Relaxed structures from a DFT study of the etch step *NH + HCl(g) → Cl (on 1 H) + *NH-H (HCl splitting its H-Cl bond) on AlN(10-10), with one F on each top Al and one H on each top N

They can include metastable forms, forms that only their symmetry keeps from distorting, and reference structures, such as a clean host or a free molecule. Many lattices were held, and may come from another functional. Learned potentials proposed many of the starting structures, and made any amorphous part.

A slab (48 Al, 1 Cl, 12 F, 13 H and 48 N atoms), relaxed in r2SCAN+rVV10 with the first 60 atoms held:
122
Lattice="10.556 0 0 -4.6852 8.7729 0 0 0 27.5" pbc="T T F"
F 1.662 0.183 6
F 4.399 1.645 6
F 7.137 3.107 6
F -0.681 4.57 6
F 2.057 6.031 6
F 4.794 7.494 6
H 8.136 1.237 6.637
H 0.318 2.699 6.636
H 3.056 4.161 6.636
H 5.794 5.623 6.637
H -2.025 7.085 6.637
H 0.713 8.548 6.637
Al 1.38 0.71 7.552
N 8.307 0.917 7.597
Al 4.118 2.172 7.552
N 0.489 2.379 7.597
Al 6.856 3.635 7.552
N 3.227 3.841 7.597
Al -0.963 5.097 7.552
N 5.964 5.304 7.597
Al 1.775 6.559 7.552
N -1.854 6.766 7.597
Al 4.513 8.021 7.552
N 0.884 8.228 7.597
Al 6.636 0.751 8.45
N 3.015 0.944 8.467
Al -1.182 2.213 8.45
N 5.753 2.406 8.467
Al 1.556 3.675 8.45
N -2.065 3.868 8.467
Al 4.294 5.137 8.45
N 0.672 5.33 8.467
Al -3.524 6.599 8.45
N 3.41 6.792 8.467
Al -0.787 8.061 8.45
N -4.408 8.254 8.467
N 6.924 0.213 10.236
N -0.894 1.675 10.236
N 1.843 3.137 10.236
N 4.581 4.599 10.236
N -3.237 6.062 10.236
N -0.499 7.524 10.236
Al 0 0 10.25
Al 2.738 1.462 10.25
Al 5.476 2.924 10.25
Al -2.342 4.386 10.25
Al 0.395 5.848 10.25
Al 3.133 7.311 10.25
Al 5.278 0.001 11.14
Al 8.015 1.463 11.14
Al 0.197 2.925 11.14
Al 2.935 4.387 11.14
Al 5.673 5.849 11.14
Al -2.145 7.311 11.14
N 1.646 0.213 11.15
N 4.383 1.675 11.15
N 7.121 3.137 11.151
N -0.697 4.6 11.15
N 2.041 6.062 11.15
N 4.779 7.524 11.15
Al 1.368 0.733 12.939
N 8.293 0.944 12.928
Al 4.107 2.195 12.94
N 0.475 2.406 12.928
Al 6.844 3.656 12.939
N 3.213 3.869 12.928
Al -0.974 5.119 12.939
N 5.95 5.33 12.928
Al 1.764 6.581 12.939
N -1.868 6.792 12.927
Al 4.502 8.043 12.939
N 0.871 8.255 12.927
Al 6.647 0.733 13.826
N 3.015 0.944 13.84
Al -1.171 2.194 13.826
N 5.753 2.407 13.842
Al 1.568 3.654 13.827
N -2.066 3.868 13.84
Al 4.305 5.118 13.826
N 0.673 5.328 13.839
Al -3.514 6.581 13.825
N 3.41 6.793 13.841
Al -0.776 8.044 13.822
N -4.409 8.255 13.842
Al -0.01 0.021 15.628
N 6.925 0.212 15.61
Al 2.729 1.478 15.627
N -0.895 1.675 15.609
Al 5.464 2.944 15.628
N 1.846 3.134 15.61
Al -2.354 4.406 15.623
N 4.583 4.6 15.609
Al 0.385 5.867 15.62
N -3.236 6.061 15.608
Al 3.123 7.33 15.624
N -0.497 7.522 15.601
N 1.659 0.182 16.473
Al 8.027 1.444 16.521
N 4.402 1.648 16.471
Al 0.209 2.905 16.52
N 7.136 3.111 16.477
Al 2.947 4.367 16.52
N -0.682 4.573 16.471
Al 5.684 5.83 16.521
N 2.054 6.035 16.471
Al -2.132 7.292 16.513
N 4.792 7.497 16.477
Al 0.601 8.753 16.512
H 1.529 0.494 17.446
H 4.215 1.929 17.445
H 6.965 3.432 17.438
H -0.851 4.889 17.434
H 1.887 6.346 17.436
H 4.622 7.817 17.439
F 8.297 0.91 18.074
F 0.469 2.403 18.084
F 3.222 3.88 18.085
F 5.986 5.31 18.073
F -1.811 6.768 18.067
F 0.855 8.205 18.073
H -0.958 8.553 19.434
Cl 3.082 0.886 19.565

A slab (48 Al, 1 Cl, 12 F, 13 H and 48 N atoms), relaxed in r2SCAN+rVV10 with the first 60 atoms held:
122
Lattice="10.556 0 0 -4.6852 8.7729 0 0 0 27.5" pbc="T T F"
F 1.662 0.183 6
F 4.399 1.645 6
F 7.137 3.107 6
F -0.681 4.57 6
F 2.057 6.031 6
F 4.794 7.494 6
H 8.136 1.237 6.637
H 0.318 2.699 6.636
H 3.056 4.161 6.636
H 5.794 5.623 6.637
H -2.025 7.085 6.637
H 0.713 8.548 6.637
Al 1.38 0.71 7.552
N 8.307 0.917 7.597
Al 4.118 2.172 7.552
N 0.489 2.379 7.597
Al 6.856 3.635 7.552
N 3.227 3.841 7.597
Al -0.963 5.097 7.552
N 5.964 5.304 7.597
Al 1.775 6.559 7.552
N -1.854 6.766 7.597
Al 4.513 8.021 7.552
N 0.884 8.228 7.597
Al 6.636 0.751 8.45
N 3.015 0.944 8.467
Al -1.182 2.213 8.45
N 5.753 2.406 8.467
Al 1.556 3.675 8.45
N -2.065 3.868 8.467
Al 4.294 5.137 8.45
N 0.672 5.33 8.467
Al -3.524 6.599 8.45
N 3.41 6.792 8.467
Al -0.787 8.061 8.45
N -4.408 8.254 8.467
N 6.924 0.213 10.236
N -0.894 1.675 10.236
N 1.843 3.137 10.236
N 4.581 4.599 10.236
N -3.237 6.062 10.236
N -0.499 7.524 10.236
Al 0 0 10.25
Al 2.738 1.462 10.25
Al 5.476 2.924 10.25
Al -2.342 4.386 10.25
Al 0.395 5.848 10.25
Al 3.133 7.311 10.25
Al 5.278 0.001 11.14
Al 8.015 1.463 11.14
Al 0.197 2.925 11.14
Al 2.935 4.387 11.14
Al 5.673 5.849 11.14
Al -2.145 7.311 11.14
N 1.646 0.213 11.15
N 4.383 1.675 11.15
N 7.121 3.137 11.151
N -0.697 4.6 11.15
N 2.041 6.062 11.15
N 4.779 7.524 11.15
Al 1.369 0.733 12.939
N 8.292 0.944 12.928
Al 4.106 2.195 12.939
N 0.475 2.407 12.928
Al 6.844 3.656 12.939
N 3.213 3.869 12.928
Al -0.974 5.119 12.938
N 5.95 5.33 12.927
Al 1.764 6.581 12.939
N -1.867 6.793 12.927
Al 4.501 8.043 12.939
N 0.87 8.255 12.929
Al 6.647 0.732 13.827
N 3.015 0.945 13.842
Al -1.17 2.193 13.826
N 5.752 2.406 13.841
Al 1.567 3.656 13.826
N -2.065 3.867 13.838
Al 4.304 5.12 13.827
N 0.673 5.331 13.84
Al -3.515 6.582 13.822
N 3.409 6.793 13.842
Al -0.776 8.043 13.826
N -4.409 8.256 13.839
Al -0.01 0.018 15.626
N 6.923 0.213 15.61
Al 2.727 1.483 15.628
N -0.893 1.674 15.61
Al 5.465 2.944 15.624
N 1.845 3.139 15.609
Al -2.354 4.407 15.619
N 4.583 4.6 15.609
Al 0.386 5.869 15.623
N -3.236 6.062 15.602
Al 3.122 7.332 15.629
N -0.5 7.523 15.61
N 1.663 0.187 16.471
Al 8.026 1.444 16.521
N 4.399 1.649 16.477
Al 0.208 2.907 16.519
N 7.135 3.113 16.47
Al 2.946 4.368 16.521
N -0.685 4.575 16.469
Al 5.685 5.832 16.514
N 2.054 6.035 16.478
Al -2.137 7.292 16.513
N 4.791 7.495 16.472
Al 0.603 8.754 16.522
H 1.475 0.47 17.444
H 4.227 1.969 17.439
H 6.969 3.429 17.434
H -0.852 4.886 17.434
H 1.883 6.356 17.44
H 4.661 7.807 17.445
F 8.283 0.945 18.085
F 0.482 2.421 18.085
F 3.247 3.85 18.075
F 6.005 5.312 18.07
F -1.886 6.747 18.074
F 0.867 8.218 18.076
H -3.705 7.109 19.452
Cl -4.366 8.207 19.573
